Relaxed surfaces of Ca4MgO5 (I4)

Miller indices refer to the conventional cell with roughly a = 7.4 Å, c = 4.7 Å. A slab's termination, or an adsorbate's site, needn't be the most stable one. Unless it was free, the lattice is the bulk crystal's, which may come from another functional.

A (001) slab (20 Ca, 5 Mg and 25 O atoms), relaxed in r2SCAN with the first 10 atoms held:
50
Lattice="7.3987 0 0 0 7.3987 0 0 0 24.678" pbc="T T F"
O 0 0 12.246
Ca 2.196 0.742 12.348
O 4.385 1.59 12.34
Ca 6.657 2.196 12.348
O 1.59 3.014 12.34
O 5.809 4.385 12.34
Ca 0.742 5.202 12.348
O 3.014 5.809 12.34
Ca 5.202 6.657 12.348
Mg 3.699 3.699 12.432
Ca 2.222 0.775 7.624
Ca 6.624 2.222 7.624
Ca 0.775 5.177 7.624
Ca 5.177 6.624 7.624
O 4.393 1.592 7.665
O 1.592 3.006 7.665
O 5.807 4.393 7.665
O 3.006 5.807 7.665
O 0 0 7.752
Mg 3.699 3.699 7.839
Mg 0 0 9.933
O 2.134 0.697 9.973
Ca 4.446 1.494 9.986
O 6.702 2.134 9.973
Ca 1.494 2.953 9.986
O 3.699 3.699 9.965
Ca 5.905 4.446 9.986
O 0.697 5.265 9.973
Ca 2.953 5.905 9.986
O 5.265 6.702 9.973
O 2.112 0.694 14.742
Ca 4.451 1.481 14.698
O 6.705 2.112 14.742
Ca 1.481 2.948 14.698
O 3.699 3.699 14.688
Ca 5.918 4.451 14.698
O 0.694 5.287 14.742
Ca 2.948 5.918 14.698
O 5.287 6.705 14.742
Mg 0 0 14.834
Mg 3.699 3.699 16.843
O 0 0 16.979
O 4.388 1.598 17.023
O 1.598 3.01 17.023
O 5.8 4.388 17.023
O 3.01 5.8 17.023
Ca 2.225 0.782 17.08
Ca 6.616 2.225 17.08
Ca 0.782 5.174 17.08
Ca 5.174 6.616 17.08

A (130) slab (20 Ca, 5 Mg and 25 O atoms), relaxed in r2SCAN:
50
Lattice="4.7365 0 0 2.3682 11.6984 0 0 0 24.6224" pbc="T T F"
O 2.361 4.695 7.573
Ca 4.731 4.67 7.602
Ca 2.37 7.115 7.57
Ca 2.369 11.624 7.612
Ca 2.364 2.302 7.657
O 4.719 7.217 7.665
O 2.214 9.362 7.724
O 4.721 11.513 7.657
O 4.724 2.318 7.78
Mg 4.871 9.369 7.875
O 2.284 2.332 9.933
Mg 4.808 2.323 9.933
O 4.733 4.57 9.901
Ca 2.37 4.67 9.94
O 4.735 9.378 9.943
Ca 2.371 0.023 9.98
O 4.733 0.113 9.982
Ca 4.74 7.019 9.987
Ca 2.382 9.349 10.006
O 2.364 7.014 10.069
O 4.731 2.351 12.162
Ca 0.001 0.005 12.349
Ca 2.37 2.334 12.273
Ca 4.741 4.702 12.264
O 2.364 4.804 12.291
Mg 2.459 7.019 12.311
O 4.633 7.019 12.311
O 2.364 9.234 12.332
Ca 4.741 9.336 12.359
O 4.731 11.687 12.46
O 2.365 2.227 14.64
Ca 4.739 2.317 14.643
Ca 2.382 4.689 14.617
O 2.364 7.024 14.554
Ca 4.74 7.019 14.635
Mg 2.44 0.017 14.689
O 4.652 0.008 14.689
O 4.735 4.66 14.679
Ca 2.37 9.369 14.682
O 4.733 9.468 14.722
Mg 4.871 4.67 16.747
O 2.356 0.022 16.842
O 2.214 4.676 16.898
Ca 4.732 0.037 16.966
Ca 2.369 2.414 17.01
O 4.721 2.525 16.966
O 4.719 6.821 16.958
O 2.361 9.343 17.05
Ca 4.731 9.369 17.02
Ca 2.37 6.923 17.052
